Relaxed surfaces of Y2AsO (Pmmn)

Miller indices refer to the conventional cell with roughly a = 3.9 Å, b = 4.2 Å, c = 10.5 Å. A slab's termination, or an adsorbate's site, needn't be the most stable one. Unless it was free, the lattice is the bulk crystal's, which may come from another functional.

A (001) slab (4 As, 4 O and 8 Y atoms), relaxed in r2SCAN+rVV10 with the first 8 atoms held:
16
Lattice="3.8473 0 0 0 4.1627 0 0 0 33.7011" pbc="T T F"
Y 2.885 1.041 13.651
O 2.885 3.122 14.475
O 0.962 1.041 14.853
Y 0.962 3.122 15.677
As 2.885 3.122 18.024
Y 0.962 1.041 18.746
Y 2.885 3.122 20.955
As 0.962 1.041 21.677
As 2.885 3.122 7.841
Y 0.962 1.041 8.166
Y 2.885 3.122 10.638
As 0.962 1.041 11.24
Y 2.885 1.041 24.006
O 2.885 3.122 24.924
O 0.962 1.041 25.221
Y 0.962 3.122 26.021

A (103) slab (8 As, 8 O and 16 Y atoms), relaxed in r2SCAN+rVV10 with the first 10 atoms held:
32
Lattice="4.1627 0 0 0 15.5191 0 0 0 26.2684" pbc="T T F"
As 3.122 3.149 12.402
O 3.122 8.383 12.47
Y 3.122 13.847 12.794
Y 3.122 6.149 12.862
Y 1.041 8.934 13.083
Y 1.041 1.236 13.151
O 1.041 6.7 13.475
As 1.041 11.934 13.543
As 3.122 0.288 14.974
O 3.122 5.522 15.042
Y 3.122 4.128 7.85
As 1.041 2.441 8.415
As 3.122 6.12 9.836
O 3.122 11.203 10.001
Y 3.122 1.163 10.105
Y 3.122 8.976 10.354
Y 1.041 11.757 10.567
Y 1.041 4.217 10.684
O 1.041 9.522 10.889
As 1.041 14.803 10.988
Y 3.122 10.93 15.315
Y 3.122 3.322 15.452
Y 1.041 6.175 15.627
Y 1.041 13.837 15.707
As 1.041 9.008 16.119
O 1.041 3.932 16.191
O 3.122 2.571 17.607
As 3.122 12.861 17.561
Y 3.122 0.341 17.92
Y 1.041 11.085 18.052
Y 1.041 3.025 18.188
O 1.041 0.872 18.489
